Relaxed structures: P42/mnm TaO2(100) on Pnna BiNbO4(010)

2 cells of TaO2(100) on 1 of BiNbO4(010), with [010] along [001]; the film is strained by +0.6% and −0.5% in the plane and −0.1% along its normal. The learned potential PET-MAD placed the film on the substrate, for up to three pairs of terminations. DFT then relaxed up to 6 Å on each side of the interface, with the rest of the substrate held and the rest of the film rigid, and the same atoms of each slab alone.

The interface (8 Bi, 8 Nb, 52 O and 10 Ta atoms), relaxed in r2SCAN+rVV10:
78
Lattice="4.9798 0 0 0 5.6805 0 0 0 50.4" pbc="T T F"
Bi 3.579 4.158 7.508
O 4.368 2.336 8.083
O 0.292 5.044 8.227
O 2.464 0.698 9.286
O 2.586 3.715 9.303
Nb 3.707 1.892 9.852
Nb 1.115 4.854 9.967
O 4.965 0.695 10.635
O 0.068 3.488 10.607
O 2.889 2.359 11.622
O 2.036 5.189 11.723
Bi 1.369 1.42 12.817
Bi 3.611 4.26 12.817
O 2.907 0.469 13.971
O 2.073 3.31 13.971
O 0.025 2.041 15.065
O 4.955 4.881 15.065
Nb 3.735 0.859 15.735
Nb 1.245 3.699 15.735
O 2.465 2.041 16.405
O 2.515 4.881 16.405
O 4.563 0.469 17.499
O 0.417 3.31 17.499
Bi 1.121 1.42 18.653
Bi 3.859 4.26 18.653
O 4.563 2.371 19.807
O 0.417 5.211 19.807
O 2.465 0.799 20.901
O 2.515 3.639 20.901
Nb 3.735 1.981 21.571
Nb 1.245 4.821 21.571
O 0.025 0.799 22.241
O 4.955 3.639 22.241
O 2.907 2.371 23.335
O 2.073 5.211 23.335
Bi 1.369 1.42 24.489
Bi 3.611 4.26 24.489
O 2.906 0.478 25.603
O 2.085 3.328 25.708
O 4.91 2.205 26.761
O 4.971 4.913 26.754
Nb 3.881 0.731 27.359
Nb 1.236 3.558 27.454
O 2.369 1.994 28.132
O 2.419 4.982 28.146
O 4.646 0.654 29.054
O 0.483 3.52 29.544
Bi 1.736 0.662 29.713
O 3.343 2.016 31.08
Ta 4.505 3.512 31.113
O 3.339 5.002 31.093
Ta 4.185 0.674 32.358
O 0.42 2.251 32.436
O 0.43 4.784 32.425
O 2.735 0.673 33.514
O 2.551 3.511 33.545
Ta 1.365 2.076 34.29
Ta 1.365 4.951 34.288
O 0.231 3.514 35.241
O 0.308 0.669 35.513
O 2.692 2.087 35.81
O 2.695 4.942 35.806
Ta 3.831 0.675 36.784
Ta 3.831 3.515 36.784
O 4.918 2.095 37.853
O 4.918 4.935 37.853
O 2.472 0.668 38.261
O 2.472 3.508 38.261
Ta 1.321 2.09 39.246
Ta 1.321 4.93 39.246
O 0.175 0.67 40.308
O 0.175 3.51 40.308
O 2.525 2.096 40.897
O 2.525 4.936 40.897
Ta 3.789 0.677 41.632
Ta 3.789 3.518 41.632
O 4.177 2.096 42.894
O 4.177 4.936 42.894

The strained slab of P42/mnm TaO2(100) alone (20 O and 10 Ta atoms), relaxed in r2SCAN+rVV10:
30
Lattice="4.9798 0 0 0 5.6805 0 0 0 25.6" pbc="T T F"
O 3.721 4.909 6.635
O 3.2 2.065 6.968
Ta 3.914 0.601 7.979
Ta 3.795 3.573 8.025
O 0.106 2.132 8.689
O 0.161 4.844 8.809
O 2.534 0.662 9.293
O 2.448 3.531 9.362
Ta 1.344 2 10.372
Ta 1.352 5.045 10.414
O 0.212 3.516 11.336
O 0.125 0.706 11.376
O 2.675 2.146 11.804
O 2.695 4.889 11.824
Ta 3.82 0.674 12.838
Ta 3.82 3.514 12.838
O 4.907 2.094 13.907
O 4.907 4.934 13.907
O 2.461 0.667 14.316
O 2.461 3.507 14.316
Ta 1.309 2.088 15.3
Ta 1.309 4.929 15.3
O 0.163 0.669 16.362
O 0.163 3.509 16.362
O 2.514 2.095 16.952
O 2.514 4.935 16.952
Ta 3.777 0.676 17.687
Ta 3.777 3.516 17.687
O 4.166 2.095 18.949
O 4.166 4.935 18.949
